Relaxed point defects in ZnSe3Zr (P-3m1)

Each is one defect in a periodic cell, named by the atoms that it adds and removes. Nearby atoms may have rearranged, and its site needn't be the most stable one. Unless it was free, the lattice is the bulk crystal's, which may come from another functional.

One Se vacancy (Se41Zn14Zr14, charge +2), relaxed in r2SCAN+rVV10:
69
Lattice="7.7559 6.7168 0 9.6948 -3.3584 0 3.8779 0 -18.942" pbc="T T T"
Zn 9.697 -1.231 -18.11
Zn 13.484 -1.063 -18.059
Zn 19.479 2.266 -18.103
Zn 15.441 2.211 -17.993
Zn 11.648 2.287 -17.975
Zn 13.625 5.547 -17.92
Se 9.638 1.098 -17.449
Se 17.483 1.073 -17.448
Se 5.785 1.15 -17.302
Se 11.629 -2.255 -17.229
Se 15.552 4.44 -17.15
Se 13.539 1.118 -17.125
Se 11.642 4.496 -17.139
Zn 7.759 2.233 -16.463
Se 9.68 -1.12 -14.1
Se 13.557 -1.109 -14.092
Se 7.759 2.241 -14.071
Se 11.605 2.242 -14.097
Se 15.512 2.224 -14.103
Se 9.695 5.593 -14.092
Se 13.576 5.613 -14.101
Zr 3.878 0.038 -12.551
Zr 13.567 3.365 -12.598
Zr 7.755 -0.077 -12.511
Zr 11.59 0.002 -12.545
Zr 15.429 0.042 -12.515
Zr 17.465 3.348 -12.544
Zr 9.759 3.415 -12.5
Se 11.635 -2.232 -11.015
Se 5.834 1.142 -11.042
Se 9.67 1.141 -11.033
Se 13.55 1.151 -11.026
Se 7.751 4.466 -11.037
Se 11.659 4.501 -11.023
Se 15.504 4.457 -11.016
Se 5.813 -1.119 -7.965
Se 9.69 -1.123 -7.958
Se 13.578 -1.123 -7.963
Se 7.747 2.233 -7.971
Se 11.632 2.24 -7.965
Se 15.512 2.239 -7.966
Se 9.695 5.599 -7.972
Zr 3.877 0 -6.441
Zr 7.753 0.007 -6.433
Zr 11.637 0.001 -6.438
Zr 5.823 3.366 -6.437
Zr 9.69 3.363 -6.444
Zr 13.577 3.358 -6.435
Zr 17.457 3.355 -6.434
Se 7.766 -2.232 -4.896
Se 11.645 -2.23 -4.888
Se 5.807 1.135 -4.886
Se 9.699 1.127 -4.904
Se 13.576 1.116 -4.879
Se 7.764 4.487 -4.895
Se 11.634 4.481 -4.908
Se 5.778 -1.141 -1.843
Se 9.763 -1.081 -1.809
Se 11.573 2.194 -1.797
Se 15.567 2.16 -1.845
Se 7.752 2.292 -1.805
Se 9.762 5.621 -1.781
Zn 7.783 -2.259 -1.101
Zn 6.015 1.011 -0.905
Zn 9.637 1.127 -0.851
Zn 13.568 1.35 -0.909
Zn 11.638 4.435 -0.871
Zn 7.828 4.499 -0.851
Zn 1.756 1.002 -0.767

One Zn vacancy (Se42Zn13Zr14, charge -2), relaxed in r2SCAN+rVV10:
69
Lattice="7.7559 6.7168 0 9.6948 -3.3584 0 3.8779 0 -18.942" pbc="T T T"
Zn 7.664 2.185 -17.972
Zn 11.708 2.22 -17.96
Zn 9.779 -1.176 -17.924
Zn 15.396 2.191 -17.939
Zn 19.38 2.322 -17.936
Zn 13.618 5.7 -17.937
Se 11.854 -2.124 -17.29
Se 13.537 0.865 -17.341
Se 5.583 1.248 -17.342
Se 9.674 1.132 -17.191
Se 17.441 1.12 -17.188
Se 11.656 4.485 -17.189
Se 15.525 4.465 -17.145
Se 9.698 -1.125 -14.086
Se 13.57 -1.113 -14.086
Se 7.748 2.234 -14.093
Se 11.637 2.234 -14.086
Se 15.505 2.232 -14.084
Se 9.69 5.605 -14.082
Se 13.57 5.603 -14.087
Zr 3.879 0.011 -12.565
Zr 7.757 0.003 -12.564
Zr 11.636 -0.007 -12.563
Zr 15.505 -0.006 -12.565
Zr 9.69 3.357 -12.571
Zr 13.571 3.363 -12.567
Zr 17.445 3.358 -12.557
Se 11.633 -2.236 -11.016
Se 5.821 1.123 -11.013
Se 9.697 1.128 -11.023
Se 13.574 1.128 -11.024
Se 7.756 4.482 -11.022
Se 11.631 4.486 -11.03
Se 15.51 4.486 -11.018
Se 5.814 -1.123 -7.951
Se 9.695 -1.126 -7.955
Se 11.634 2.241 -7.951
Se 13.584 -1.124 -7.939
Se 7.751 2.24 -7.946
Se 15.507 2.229 -7.945
Se 9.7 5.593 -7.948
Zr 3.884 -0.003 -6.398
Zr 7.759 0.001 -6.415
Zr 11.636 0.005 -6.418
Zr 5.823 3.361 -6.391
Zr 9.695 3.365 -6.403
Zr 13.577 3.361 -6.403
Zr 17.452 3.359 -6.41
Se 7.759 -2.236 -4.897
Se 11.641 -2.234 -4.902
Se 5.825 1.119 -4.874
Se 9.7 1.127 -4.902
Se 13.57 1.123 -4.877
Se 7.763 4.487 -4.87
Se 11.638 4.477 -4.873
Se 9.682 -1.135 -2.132
Se 3.832 2.231 -1.696
Se 7.774 2.209 -1.697
Se 11.59 2.216 -1.672
Se 15.532 2.277 -1.664
Se 9.72 5.631 -1.678
Se 5.866 -1.154 -1.647
Zn 9.677 0.865 -0.864
Zn 5.798 1.127 -0.88
Zn 13.579 1.134 -0.88
Zn 1.731 1.237 -0.866
Zn 7.783 4.466 -0.878
Zn 7.978 -2.124 -0.816
Zn 11.648 4.469 -0.846

One Zn vacancy (Se42Zn13Zr14, charge -1, atomic moments summing to 0.7 μB), relaxed in r2SCAN+rVV10:
69
Lattice="7.7559 6.7168 0 9.6948 -3.3584 0 3.8779 0 -18.942" pbc="T T T"
Zn 7.658 2.204 -17.986
Zn 11.705 2.214 -17.964
Zn 19.406 2.297 -17.953
Zn 9.796 -1.161 -17.949
Zn 15.386 2.204 -17.94
Zn 13.619 5.701 -17.93
Se 11.874 -2.141 -17.294
Se 13.532 0.857 -17.329
Se 5.565 1.251 -17.326
Se 9.659 1.13 -17.196
Se 17.436 1.134 -17.189
Se 11.67 4.47 -17.181
Se 15.549 4.477 -17.144
Se 9.694 -1.12 -14.084
Se 13.567 -1.118 -14.08
Se 7.745 2.234 -14.087
Se 11.634 2.232 -14.084
Se 15.499 2.232 -14.081
Se 9.689 5.601 -14.081
Se 13.567 5.601 -14.086
Zr 3.88 0.009 -12.555
Zr 7.754 0.002 -12.555
Zr 11.637 -0.003 -12.554
Zr 15.505 -0.004 -12.554
Zr 9.693 3.358 -12.562
Zr 13.568 3.366 -12.556
Zr 17.444 3.36 -12.554
Se 11.633 -2.236 -11.014
Se 5.822 1.126 -11.01
Se 9.695 1.127 -11.02
Se 13.574 1.132 -11.018
Se 7.758 4.484 -11.021
Se 11.63 4.487 -11.02
Se 15.512 4.485 -11.014
Se 5.816 -1.125 -7.956
Se 9.697 -1.124 -7.957
Se 11.632 2.239 -7.954
Se 15.507 2.231 -7.952
Se 9.699 5.598 -7.954
Se 13.581 -1.123 -7.945
Se 7.753 2.24 -7.947
Zr 3.885 -0.003 -6.409
Zr 7.758 0.001 -6.421
Zr 11.637 0.005 -6.419
Zr 5.821 3.363 -6.4
Zr 9.698 3.368 -6.41
Zr 13.574 3.36 -6.413
Zr 17.452 3.358 -6.419
Se 7.756 -2.237 -4.902
Se 11.646 -2.238 -4.905
Se 5.827 1.122 -4.879
Se 9.701 1.134 -4.905
Se 13.574 1.126 -4.879
Se 7.766 4.489 -4.875
Se 11.642 4.482 -4.875
Se 9.681 -1.137 -2.113
Se 5.869 -1.156 -1.656
Se 3.824 2.234 -1.69
Se 7.774 2.205 -1.698
Se 11.58 2.219 -1.662
Se 15.534 2.262 -1.672
Se 9.724 5.638 -1.668
Zn 9.671 0.864 -0.855
Zn 5.796 1.125 -0.889
Zn 13.573 1.14 -0.883
Zn 1.728 1.232 -0.855
Zn 7.791 4.458 -0.881
Zn 7.969 -2.146 -0.826
Zn 11.648 4.473 -0.843

One Zr vacancy (Se42Zn14Zr13, charge -2, atomic moments summing to 1.3 μB), relaxed in r2SCAN+rVV10:
69
Lattice="7.7559 6.7168 0 9.6948 -3.3584 0 3.8779 0 -18.942" pbc="T T T"
Zn 9.697 -1.129 -17.994
Zn 13.573 -1.122 -17.997
Zn 7.747 2.234 -17.999
Zn 11.629 2.243 -17.996
Zn 15.505 2.23 -17.995
Zn 19.381 2.239 -17.99
Zn 13.572 5.588 -17.994
Se 11.639 -2.236 -17.155
Se 5.815 1.117 -17.158
Se 9.692 1.12 -17.173
Se 13.567 1.12 -17.156
Se 17.448 1.118 -17.159
Se 11.631 4.483 -17.158
Se 15.513 4.475 -17.159
Se 9.656 -1.116 -14.074
Se 7.735 2.223 -14.052
Se 15.473 2.191 -14.065
Se 11.642 2.269 -14.068
Se 13.529 -1.109 -13.965
Se 13.665 5.541 -14.014
Se 9.648 5.586 -14.029
Zr 11.632 -0.041 -12.551
Zr 17.482 3.292 -12.611
Zr 9.739 3.415 -12.559
Zr 15.468 -0.046 -12.493
Zr 7.721 0.061 -12.469
Zr 13.562 3.413 -12.478
Se 11.666 4.444 -11.057
Se 11.538 -2.182 -11.043
Se 5.857 1.128 -11.039
Se 13.567 1.089 -10.978
Se 9.712 1.175 -10.992
Se 7.771 4.501 -11.006
Se 15.558 4.481 -10.986
Se 5.818 -1.127 -7.998
Se 9.696 -1.129 -8.001
Se 13.573 -1.124 -7.997
Se 7.748 2.234 -8.002
Se 11.635 2.238 -8.002
Se 15.513 2.234 -7.99
Se 9.69 5.59 -7.998
Zr 3.882 -0.002 -6.489
Zr 7.761 0.003 -6.486
Zr 11.635 0 -6.486
Zr 5.823 3.356 -6.478
Zr 9.702 3.352 -6.484
Zr 13.577 3.355 -6.479
Zr 17.456 3.358 -6.474
Se 7.757 -2.233 -4.935
Se 11.642 -2.235 -4.933
Se 5.821 1.12 -4.934
Se 9.699 1.122 -4.933
Se 13.576 1.121 -4.934
Se 7.764 4.481 -4.934
Se 11.636 4.483 -4.936
Se 5.819 -1.125 -1.726
Se 9.702 -1.124 -1.727
Se 3.879 2.234 -1.726
Se 7.763 2.24 -1.726
Se 11.633 2.234 -1.723
Se 15.51 2.239 -1.722
Se 9.699 5.59 -1.727
Zn 7.763 -2.231 -0.85
Zn 5.827 1.122 -0.859
Zn 1.946 1.112 -0.848
Zn 9.697 1.115 -0.844
Zn 13.574 1.121 -0.847
Zn 7.757 4.485 -0.849
Zn 11.64 4.477 -0.847

One Zr vacancy (Se42Zn14Zr13, charge -1, atomic moments summing to 1.9 μB), loosely relaxed in r2SCAN+rVV10:
69
Lattice="7.7559 6.7168 0 9.6948 -3.3584 0 3.8779 0 -18.942" pbc="T T T"
Zn 9.699 -1.127 -18.007
Zn 13.576 -1.121 -18.004
Zn 7.752 2.237 -18.007
Zn 11.633 2.244 -18.006
Zn 15.509 2.233 -18.002
Zn 19.389 2.242 -18.014
Zn 13.576 5.591 -18.003
Se 11.64 -2.238 -17.158
Se 5.819 1.12 -17.16
Se 9.696 1.12 -17.174
Se 13.572 1.12 -17.154
Se 17.458 1.124 -17.163
Se 11.633 4.485 -17.163
Se 15.516 4.478 -17.16
Se 9.702 -1.134 -14.063
Se 7.736 2.246 -14.084
Se 11.618 2.206 -14.077
Se 15.54 2.218 -14.06
Se 13.645 5.546 -14.069
Se 13.576 -1.19 -13.89
Se 9.741 5.603 -13.941
Zr 7.718 0.004 -12.575
Zr 13.577 3.391 -12.575
Zr 11.626 -0.036 -12.488
Zr 15.486 -0.017 -12.497
Zr 17.489 3.343 -12.476
Zr 9.709 3.36 -12.548
Se 11.621 4.568 -11.156
Se 5.816 1.128 -11.057
Se 11.536 -2.172 -10.958
Se 9.66 1.149 -10.984
Se 13.579 1.154 -10.985
Se 7.768 4.471 -10.961
Se 15.497 4.486 -10.995
Se 5.809 -1.125 -8.003
Se 9.692 -1.131 -7.991
Se 13.571 -1.128 -7.99
Se 7.743 2.226 -7.996
Se 11.628 2.237 -7.997
Se 15.508 2.231 -7.989
Se 9.691 5.591 -8.004
Zr 3.874 -0.006 -6.478
Zr 7.751 -0.006 -6.476
Zr 11.631 -0.005 -6.474
Zr 5.817 3.358 -6.471
Zr 9.694 3.363 -6.479
Zr 13.575 3.358 -6.475
Zr 17.451 3.351 -6.468
Se 7.756 -2.24 -4.929
Se 11.639 -2.237 -4.931
Se 5.815 1.119 -4.936
Se 9.693 1.123 -4.94
Se 13.57 1.12 -4.935
Se 7.759 4.472 -4.926
Se 11.631 4.474 -4.933
Se 5.82 -1.123 -1.727
Se 9.704 -1.123 -1.726
Se 3.882 2.235 -1.724
Se 7.765 2.24 -1.726
Se 11.634 2.236 -1.718
Se 15.514 2.24 -1.732
Se 9.7 5.592 -1.727
Zn 7.764 -2.232 -0.865
Zn 1.948 1.114 -0.857
Zn 5.829 1.123 -0.865
Zn 9.698 1.115 -0.853
Zn 13.58 1.124 -0.864
Zn 7.759 4.485 -0.862
Zn 11.639 4.481 -0.858

One interstitial Se atom (Se43Zn14Zr14, charge -2), relaxed in r2SCAN+rVV10:
71
Lattice="7.7559 6.7168 0 9.6948 -3.3584 0 3.8779 0 -18.942" pbc="T T T"
Zn 15.523 2.23 -18.123
Zn 9.841 -1.187 -17.874
Zn 7.615 2.148 -17.878
Zn 11.644 2.402 -17.876
Se 13.598 0.952 -17.49
Se 17.607 1.212 -17.499
Se 15.367 4.552 -17.512
Zn 13.546 -1.442 -17.215
Zn 19.69 2.379 -17.233
Zn 13.327 5.769 -17.188
Se 9.701 1.13 -17.127
Se 11.422 -2.161 -16.402
Se 5.994 1.264 -16.404
Se 11.669 4.258 -16.4
Se 15.497 2.235 -13.952
Se 9.653 -1.109 -13.857
Se 7.775 2.244 -13.856
Se 11.6 2.217 -13.852
Se 13.557 -1.123 -13.843
Se 9.685 5.581 -13.837
Se 13.566 5.6 -13.843
Zr 11.612 -0.001 -12.358
Zr 15.525 0.018 -12.381
Zr 13.571 3.34 -12.381
Zr 17.424 3.36 -12.385
Zr 3.865 0.002 -12.34
Zr 7.742 0.015 -12.345
Zr 9.691 3.352 -12.33
Se 13.59 1.122 -10.858
Se 11.601 -2.241 -10.847
Se 5.801 1.147 -10.848
Se 9.684 1.12 -10.818
Se 7.729 4.502 -10.839
Se 11.652 4.479 -10.845
Se 15.496 4.459 -10.849
Se 5.834 -1.103 -8.098
Se 9.675 -1.122 -8.098
Se 13.595 -1.147 -8.099
Se 7.734 2.233 -8.081
Se 11.645 2.239 -8.13
Se 15.519 2.213 -8.096
Se 9.72 5.603 -8.102
Zr 3.902 -0.011 -6.562
Zr 7.755 0.013 -6.561
Zr 11.632 0.012 -6.613
Zr 5.799 3.345 -6.56
Zr 13.582 3.343 -6.594
Zr 9.719 3.362 -6.59
Zr 17.457 3.353 -6.603
Se 7.758 -2.245 -5.099
Se 11.641 -2.223 -5.112
Se 9.721 1.145 -5.091
Se 13.548 1.114 -5.081
Se 7.772 4.476 -5.098
Se 11.673 4.464 -5.08
Se 5.827 1.124 -4.996
Se 9.654 -0.9 -2.551
Se 15.339 2.095 -2.531
Se 9.91 5.52 -2.544
Se 11.634 2.228 -1.815
Zn 7.789 4.775 -1.759
Zn 8.019 -2.42 -1.722
Zn 1.649 0.99 -1.736
Se 5.971 -1.197 -1.441
Se 3.73 2.147 -1.435
Se 7.748 2.39 -1.442
Zn 9.707 0.939 -1.057
Zn 13.716 1.21 -1.058
Zn 11.494 4.547 -1.073
Zn 5.815 1.122 -0.816
Se 0.011 0.002 -0.004

One interstitial Se atom (Se43Zn14Zr14, charge -1, atomic moments summing to 0.7 μB), relaxed in r2SCAN+rVV10:
71
Lattice="7.7559 6.7168 0 9.6948 -3.3584 0 3.8779 0 -18.942" pbc="T T T"
Zn 15.521 2.228 -18.145
Zn 9.838 -1.182 -17.873
Zn 7.627 2.143 -17.86
Zn 11.622 2.407 -17.894
Se 13.589 0.979 -17.485
Se 17.598 1.204 -17.517
Se 15.379 4.543 -17.507
Zn 13.536 -1.392 -17.208
Zn 19.663 2.349 -17.215
Zn 13.351 5.747 -17.187
Se 9.703 1.126 -17.11
Se 11.438 -2.175 -16.434
Se 5.966 1.251 -16.437
Se 11.672 4.268 -16.427
Se 15.496 2.234 -13.964
Se 9.654 -1.103 -13.87
Se 13.55 -1.128 -13.852
Se 7.772 2.242 -13.865
Se 11.602 2.202 -13.868
Se 9.682 5.578 -13.852
Se 13.565 5.597 -13.849
Zr 11.615 -0.005 -12.355
Zr 15.512 0.021 -12.392
Zr 13.567 3.335 -12.393
Zr 17.423 3.359 -12.397
Zr 3.862 -0.002 -12.345
Zr 7.739 0.009 -12.343
Zr 9.697 3.354 -12.342
Se 11.599 -2.246 -10.853
Se 5.803 1.15 -10.859
Se 13.586 1.126 -10.859
Se 7.729 4.494 -10.858
Se 11.654 4.475 -10.85
Se 15.496 4.452 -10.86
Se 9.684 1.119 -10.828
Se 5.829 -1.098 -8.083
Se 9.675 -1.12 -8.091
Se 13.598 -1.14 -8.086
Se 7.736 2.231 -8.082
Se 11.64 2.238 -8.118
Se 15.524 2.207 -8.091
Se 9.725 5.603 -8.094
Zr 7.758 0.02 -6.551
Zr 11.632 0.005 -6.602
Zr 5.809 3.343 -6.55
Zr 13.589 3.341 -6.601
Zr 9.711 3.363 -6.592
Zr 17.461 3.354 -6.6
Zr 3.9 -0.005 -6.548
Se 7.76 -2.243 -5.094
Se 11.639 -2.222 -5.094
Se 13.551 1.113 -5.07
Se 9.723 1.155 -5.078
Se 7.777 4.48 -5.088
Se 11.674 4.456 -5.076
Se 5.828 1.126 -4.986
Se 9.663 -0.91 -2.518
Se 15.366 2.111 -2.504
Se 9.899 5.529 -2.505
Se 11.636 2.23 -1.832
Zn 7.795 4.746 -1.753
Zn 7.992 -2.391 -1.737
Zn 1.676 1.009 -1.735
Se 7.747 2.376 -1.457
Se 5.96 -1.187 -1.436
Se 3.739 2.152 -1.42
Zn 13.713 1.212 -1.076
Zn 11.503 4.536 -1.068
Zn 9.717 0.952 -1.049
Zn 5.816 1.126 -0.796
Se 9.699 -3.352 0.001

One interstitial Zn atom (Se42Zn15Zr14, charge +2), loosely relaxed in r2SCAN+rVV10:
71
Lattice="7.7559 6.7168 0 9.6948 -3.3584 0 3.8779 0 -18.942" pbc="T T T"
Zn 13.547 -1.104 -18.178
Zn 7.776 2.236 -18.177
Zn 13.572 5.567 -18.163
Zn 9.7 -1.128 -18.009
Zn 11.628 2.242 -17.993
Zn 15.504 2.235 -18.014
Zn 19.38 2.234 -18.013
Se 5.811 1.121 -17.409
Se 11.659 -2.229 -17.189
Se 9.668 1.127 -17.177
Se 13.573 1.095 -17.178
Se 17.446 1.089 -17.193
Se 11.652 4.5 -17.174
Se 15.496 4.489 -17.186
Zn 5.813 1.117 -15.081
Se 9.662 -1.112 -13.974
Se 13.567 -1.12 -13.99
Se 7.745 2.233 -13.989
Se 11.631 2.236 -13.983
Se 15.502 2.216 -13.97
Se 9.701 5.612 -13.98
Se 13.57 5.597 -13.991
Zr 3.837 0.013 -12.367
Zr 7.756 -0.033 -12.351
Zr 11.533 0.029 -12.426
Zr 15.533 0.033 -12.353
Zr 13.586 3.275 -12.422
Zr 9.759 3.426 -12.433
Zr 17.442 3.363 -12.441
Se 11.625 -2.211 -10.906
Se 5.81 1.126 -10.88
Se 9.693 1.147 -10.898
Se 13.555 1.12 -10.9
Se 7.782 4.479 -10.899
Se 11.642 4.473 -10.9
Se 15.494 4.458 -10.889
Se 5.833 -1.135 -7.885
Se 9.711 -1.13 -7.872
Se 13.56 -1.13 -7.861
Se 7.759 2.234 -7.891
Se 15.495 2.228 -7.888
Se 11.638 2.256 -7.887
Se 9.702 5.611 -7.872
Zr 3.935 -0.023 -6.363
Zr 11.634 0.055 -6.363
Zr 17.407 3.328 -6.368
Zr 9.686 3.376 -6.351
Zr 7.78 0.004 -6.35
Zr 5.82 3.345 -6.346
Zr 13.579 3.363 -6.322
Se 7.769 -2.232 -4.822
Se 11.641 -2.235 -4.835
Se 5.836 1.119 -4.829
Se 9.704 1.135 -4.83
Se 13.577 1.122 -4.825
Se 7.758 4.479 -4.823
Se 11.638 4.484 -4.824
Zn 1.945 1.118 -2.249
Se 5.823 -1.138 -1.764
Se 9.628 -1.075 -1.754
Se 11.639 2.242 -1.76
Se 15.499 2.227 -1.762
Se 3.96 2.26 -1.752
Se 7.757 2.232 -1.715
Se 9.684 5.511 -1.742
Zn 7.733 -2.28 -0.901
Zn 5.862 1.064 -0.879
Zn 9.72 1.17 -0.882
Zn 13.552 1.152 -0.897
Zn 7.699 4.468 -0.879
Zn 11.679 4.473 -0.897

One interstitial Zn atom (Se42Zn15Zr14, charge +1, atomic moments summing to 0.6 μB), relaxed in r2SCAN+rVV10:
71
Lattice="7.7559 6.7168 0 9.6948 -3.3584 0 3.8779 0 -18.942" pbc="T T T"
Zn 13.571 -1.121 -18.167
Zn 7.761 2.233 -18.168
Zn 13.57 5.582 -18.151
Zn 9.702 -1.128 -17.999
Zn 11.629 2.239 -17.994
Zn 15.502 2.237 -18.004
Zn 19.38 2.231 -18.003
Se 5.819 1.118 -17.363
Se 11.663 -2.229 -17.193
Se 9.666 1.13 -17.187
Se 13.571 1.089 -17.186
Se 17.444 1.091 -17.196
Se 11.652 4.495 -17.181
Se 15.495 4.491 -17.188
Zn 5.81 1.114 -15.008
Se 9.686 -1.109 -13.987
Se 13.564 -1.096 -14.018
Se 7.761 2.242 -14.01
Se 11.641 2.247 -13.989
Se 15.515 2.231 -13.981
Se 9.711 5.608 -13.992
Se 13.584 5.582 -14.01
Zr 3.834 0.019 -12.4
Zr 7.769 -0.027 -12.376
Zr 11.543 0.028 -12.426
Zr 15.537 0.051 -12.371
Zr 13.587 3.273 -12.417
Zr 9.768 3.422 -12.424
Zr 17.451 3.369 -12.446
Se 11.616 -2.222 -10.894
Se 5.797 1.116 -10.906
Se 9.682 1.138 -10.893
Se 13.548 1.106 -10.889
Se 7.772 4.48 -10.897
Se 11.628 4.478 -10.892
Se 15.487 4.465 -10.895
Se 5.83 -1.136 -7.885
Se 9.711 -1.134 -7.871
Se 13.556 -1.135 -7.862
Se 7.752 2.234 -7.887
Se 15.491 2.227 -7.887
Se 11.634 2.255 -7.885
Se 9.695 5.614 -7.87
Zr 3.936 -0.026 -6.371
Zr 7.78 0.004 -6.356
Zr 11.634 0.059 -6.371
Zr 5.817 3.344 -6.352
Zr 17.401 3.325 -6.376
Zr 9.684 3.376 -6.358
Zr 13.576 3.363 -6.325
Se 7.766 -2.234 -4.819
Se 11.636 -2.236 -4.836
Se 5.83 1.118 -4.824
Se 9.7 1.131 -4.824
Se 13.572 1.119 -4.821
Se 7.754 4.479 -4.82
Se 11.633 4.485 -4.819
Zn 1.944 1.116 -2.276
Se 5.825 -1.139 -1.763
Se 11.639 2.245 -1.761
Se 15.499 2.226 -1.763
Se 9.631 -1.08 -1.747
Se 7.759 2.231 -1.724
Se 3.954 2.261 -1.746
Se 9.686 5.514 -1.734
Zn 7.735 -2.282 -0.888
Zn 5.862 1.066 -0.876
Zn 9.721 1.168 -0.876
Zn 13.551 1.156 -0.885
Zn 7.7 4.465 -0.873
Zn 11.68 4.473 -0.882

Se in place of one Zn atom (Se43Zn13Zr14, charge +2), relaxed in r2SCAN+rVV10:
70
Lattice="7.7559 6.7168 0 9.6948 -3.3584 0 3.8779 0 -18.942" pbc="T T T"
Zn 11.52 2.232 -18.061
Se 13.535 -1.345 -17.969
Zn 7.548 2.18 -18.018
Zn 15.469 2.224 -18.049
Zn 13.606 5.75 -17.988
Zn 9.875 -1.201 -17.927
Zn 19.415 2.346 -17.929
Se 9.586 1.111 -17.179
Se 13.499 1.07 -17.192
Se 17.432 1.131 -17.195
Se 11.698 4.462 -17.178
Se 15.529 4.48 -17.173
Se 5.724 1.15 -16.757
Se 11.713 -2.246 -16.689
Se 9.691 -1.124 -14.001
Se 7.757 2.232 -14.002
Se 11.637 2.216 -14.014
Se 15.511 2.217 -14.004
Se 9.7 5.579 -13.988
Se 13.568 5.58 -13.996
Se 13.575 -1.11 -13.95
Zr 7.749 -0.008 -12.463
Zr 9.707 3.339 -12.476
Zr 13.573 3.344 -12.471
Zr 17.448 3.351 -12.465
Zr 3.884 -0.007 -12.441
Zr 11.626 -0.003 -12.443
Zr 15.525 -0.001 -12.445
Se 11.633 -2.249 -10.925
Se 5.828 1.115 -10.92
Se 9.69 1.118 -10.929
Se 13.58 1.122 -10.929
Se 7.778 4.476 -10.937
Se 11.636 4.468 -10.933
Se 15.516 4.473 -10.939
Se 5.86 -1.18 -7.95
Se 11.601 2.229 -7.962
Se 9.7 -1.179 -7.924
Se 13.571 -1.156 -7.929
Se 7.753 2.249 -7.942
Se 15.494 2.207 -7.946
Se 9.712 5.562 -7.94
Zr 3.972 -0.062 -6.466
Zr 11.636 0.025 -6.459
Zr 7.783 0.052 -6.463
Zr 17.451 3.254 -6.487
Zr 5.804 3.329 -6.393
Zr 13.511 3.281 -6.44
Zr 9.685 3.359 -6.363
Se 7.746 -2.27 -4.93
Se 11.663 -2.275 -4.936
Se 5.831 1.083 -4.871
Se 9.7 1.093 -4.889
Se 13.559 1.092 -4.857
Se 11.658 4.471 -4.861
Se 7.753 4.481 -4.841
Zn 7.757 -2.208 -2.489
Zn 1.974 1.162 -2.487
Se 9.706 -0.985 -1.998
Se 7.658 2.319 -1.779
Se 11.65 2.315 -1.791
Se 3.842 2.283 -1.566
Se 9.726 5.675 -1.558
Se 5.893 -1.121 -1.493
Se 15.518 2.338 -1.502
Zn 9.651 1.231 -1.2
Zn 13.53 1.202 -0.856
Zn 7.782 4.517 -0.851
Zn 5.801 1.149 -0.841
Zn 11.664 4.49 -0.83

Zn in place of one Se atom (Se41Zn15Zr14, charge +2), loosely relaxed in r2SCAN+rVV10:
70
Lattice="7.7559 6.7168 0 9.6948 -3.3584 0 3.8779 0 -18.942" pbc="T T T"
Zn 7.761 2.258 -18.614
Zn 9.722 -1.116 -18.083
Zn 13.582 -1.12 -18.063
Zn 15.478 2.231 -18.044
Zn 19.392 2.242 -18.037
Zn 11.619 2.269 -18.027
Zn 13.615 5.609 -18.038
Se 17.447 1.009 -17.413
Se 5.941 1.206 -17.412
Se 9.577 1.191 -17.42
Se 11.649 -2.23 -17.229
Se 13.54 1.121 -17.205
Se 11.663 4.517 -17.199
Se 15.553 4.473 -17.227
Se 9.689 -1.119 -14.04
Se 13.57 -1.128 -14.036
Se 7.751 2.235 -14.036
Se 11.621 2.234 -14.038
Se 15.508 2.235 -14.043
Se 9.68 5.592 -14.042
Se 13.567 5.6 -14.042
Zr 3.87 -0.004 -12.503
Zr 7.753 0.001 -12.5
Zr 11.631 0 -12.502
Zr 15.51 0.002 -12.502
Zr 9.688 3.36 -12.5
Zr 13.567 3.361 -12.507
Zr 17.444 3.36 -12.502
Se 11.63 -2.234 -10.97
Se 5.813 1.122 -10.972
Se 9.694 1.124 -10.965
Se 13.572 1.127 -10.973
Se 7.752 4.482 -10.963
Se 11.635 4.48 -10.966
Se 15.507 4.478 -10.967
Se 13.566 -1.132 -7.877
Se 9.667 -1.154 -7.799
Se 5.831 -1.135 -7.797
Se 7.734 2.178 -7.824
Se 11.668 2.23 -7.827
Se 15.488 2.238 -7.783
Se 9.652 5.606 -7.84
Zr 3.848 -0.017 -6.378
Zr 11.625 -0.011 -6.372
Zr 5.826 3.329 -6.354
Zr 7.806 -0.018 -6.259
Zr 9.696 3.346 -6.341
Zr 17.413 3.306 -6.262
Zr 13.546 3.408 -6.269
Se 9.712 1.12 -4.788
Se 7.755 4.448 -4.79
Se 11.61 4.485 -4.786
Se 7.75 -2.249 -4.745
Se 11.705 -2.207 -4.716
Se 13.563 1.006 -4.693
Se 5.723 1.15 -4.703
Zn 3.899 2.289 -2.895
Se 5.842 -1.113 -1.808
Se 9.726 -1.097 -1.81
Se 11.57 2.207 -1.796
Se 15.55 2.204 -1.809
Se 7.732 2.315 -1.799
Se 9.754 5.61 -1.801
Zn 1.97 1.136 -1.032
Zn 5.823 1.137 -1.03
Zn 13.559 1.179 -1.011
Zn 7.792 -2.264 -0.924
Zn 9.626 1.121 -0.874
Zn 11.68 4.461 -0.907
Zn 7.8 4.527 -0.85
